Relaxed structures: P4/mcc TaTe4(100) on P4/mmm NbRu(110)

2 cells of TaTe4(100) on 6 of NbRu(110), with [001] along [001]; the film is strained by −1.0% and −1.6% in the plane and +0.5% along its normal. The learned potential PET-MAD placed the film on the substrate, for up to three pairs of terminations. DFT then relaxed up to 6 Å on each side of the interface, with the rest of the substrate held and the rest of the film rigid, and the same atoms of each slab alone.

The interface (36 Nb, 36 Ru, 8 Ta and 32 Te atoms), relaxed in r2SCAN+rVV10:
112
Lattice="6.7974 0 0 0 12.8919 0 0 0 38.4" pbc="T T F"
Nb 3.311 2.149 7.33
Nb 6.71 2.149 7.33
Nb 3.311 6.446 7.33
Nb 6.71 6.446 7.33
Nb 3.311 10.743 7.33
Nb 6.71 10.743 7.33
Ru 1.794 4.287 7.513
Ru 5.192 4.287 7.513
Ru 1.794 8.584 7.513
Ru 5.192 8.584 7.513
Ru 1.794 12.882 7.513
Ru 5.192 12.882 7.513
Nb 0.021 4.295 9.491
Nb 3.42 4.295 9.491
Nb 0.021 8.592 9.491
Nb 3.42 8.592 9.491
Nb 0.021 12.889 9.491
Nb 3.42 12.889 9.491
Ru 1.672 2.143 9.553
Ru 5.07 2.143 9.553
Ru 1.672 6.44 9.553
Ru 5.07 6.44 9.553
Ru 1.672 10.737 9.553
Ru 5.07 10.737 9.553
Nb 3.389 2.148 11.702
Nb 6.788 2.148 11.702
Ru 1.712 4.295 11.708
Ru 5.111 4.295 11.708
Nb 3.389 6.445 11.702
Nb 6.788 6.445 11.702
Ru 1.712 8.593 11.708
Ru 5.111 8.593 11.708
Nb 3.389 10.742 11.702
Nb 6.788 10.742 11.702
Ru 1.712 12.89 11.708
Ru 5.111 12.89 11.708
Nb 6.795 0.041 13.85
Nb 0 4.119 13.841
Ru 1.514 6.429 13.81
Ru 5.307 6.436 13.801
Nb 6.782 8.727 13.847
Ru 1.829 10.75 13.842
Ru 4.976 10.739 13.845
Nb 3.396 0.003 13.887
Ru 1.851 2.15 13.868
Ru 4.951 2.163 13.852
Nb 3.405 4.485 14.006
Nb 3.396 8.413 13.99
Ru 1.522 8.605 15.903
Ru 4.912 0.041 15.992
Ru 5.332 4.205 16.038
Ru 1.524 4.262 15.993
Nb 6.748 6.422 15.977
Nb 3.449 6.468 15.976
Nb 0.051 11.011 16.014
Nb 0.042 1.875 16.068
Nb 3.396 2.292 16.102
Ru 5.361 8.671 16.079
Nb 3.457 10.601 16.054
Ru 1.952 12.89 16.095
Ru 1.502 6.614 17.947
Ru 1.716 10.54 17.899
Nb 3.424 4.641 17.982
Nb 3.393 8.32 18.044
Ru 5.123 10.988 18.005
Ru 4.996 1.992 18.055
Ru 1.751 2.167 18.114
Ru 5.362 6.466 18.07
Nb 0.161 4.134 18.303
Nb 0.101 8.662 18.344
Nb 3.437 12.865 18.41
Nb 6.642 0.042 18.534
Te 4.932 3.589 20.139
Te 4.936 9.59 20.214
Te 1.694 5.491 20.261
Te 1.658 11.491 20.302
Te 1.65 2.179 21.079
Te 5.083 0 21.253
Te 5.08 6.378 21.607
Te 1.615 8.674 21.697
Ta 0.182 4.317 22.372
Ta 3.166 4.306 22.4
Ta 3.573 10.725 22.515
Ta 6.503 10.723 22.524
Te 5.084 2.303 23.236
Te 1.643 12.767 23.273
Te 1.662 6.42 23.568
Te 5.037 8.574 23.602
Te 5.07 5.038 24.516
Te 1.662 3.299 24.564
Te 1.644 9.963 24.608
Te 5.045 11.762 24.696
Te 5.073 3.282 26.895
Te 1.674 5.327 26.895
Te 5.073 9.728 26.895
Te 1.674 11.773 26.895
Te 5.076 0 28.112
Te 1.677 2.17 28.113
Te 5.076 6.446 28.112
Te 1.677 8.616 28.113
Ta 3.379 4.311 29.01
Ta 6.778 4.31 29.009
Ta 3.379 10.757 29.01
Ta 6.778 10.756 29.009
Te 5.074 2.232 30.112
Te 1.675 6.396 30.113
Te 5.074 8.678 30.112
Te 1.675 12.842 30.113
Te 1.678 3.669 31.221
Te 5.077 4.946 31.228
Te 1.678 10.115 31.221
Te 5.077 11.392 31.228

The strained slab of P4/mcc TaTe4(100) alone (8 Ta and 32 Te atoms), relaxed in r2SCAN+rVV10:
40
Lattice="6.7974 0 0 0 12.8919 0 0 0 24" pbc="T T F"
Te 5.12 3.638 6.584
Te 1.722 4.955 6.584
Te 5.12 10.084 6.584
Te 1.722 11.401 6.584
Te 1.722 2.226 7.685
Te 5.12 6.365 7.686
Te 1.722 8.672 7.685
Te 5.12 12.811 7.686
Ta 0.022 4.296 8.786
Ta 3.421 4.296 8.786
Ta 0.022 10.742 8.786
Ta 3.421 10.742 8.786
Te 1.722 0.003 9.684
Te 5.121 2.145 9.684
Te 1.722 6.448 9.684
Te 5.121 8.591 9.684
Te 1.721 3.322 10.912
Te 5.12 5.268 10.915
Te 1.721 9.768 10.912
Te 5.12 11.714 10.915
Te 5.108 3.271 13.048
Te 1.71 5.316 13.048
Te 5.108 9.717 13.048
Te 1.71 11.762 13.048
Te 1.713 2.159 14.266
Te 5.111 6.435 14.265
Te 1.713 8.605 14.266
Te 5.111 12.881 14.265
Ta 0.016 4.299 15.162
Ta 3.414 4.3 15.163
Ta 0.016 10.745 15.162
Ta 3.414 10.746 15.163
Te 5.11 2.221 16.265
Te 1.711 6.385 16.266
Te 5.11 8.667 16.265
Te 1.711 12.831 16.266
Te 1.713 3.658 17.374
Te 5.112 4.935 17.381
Te 1.713 10.104 17.374
Te 5.112 11.381 17.381
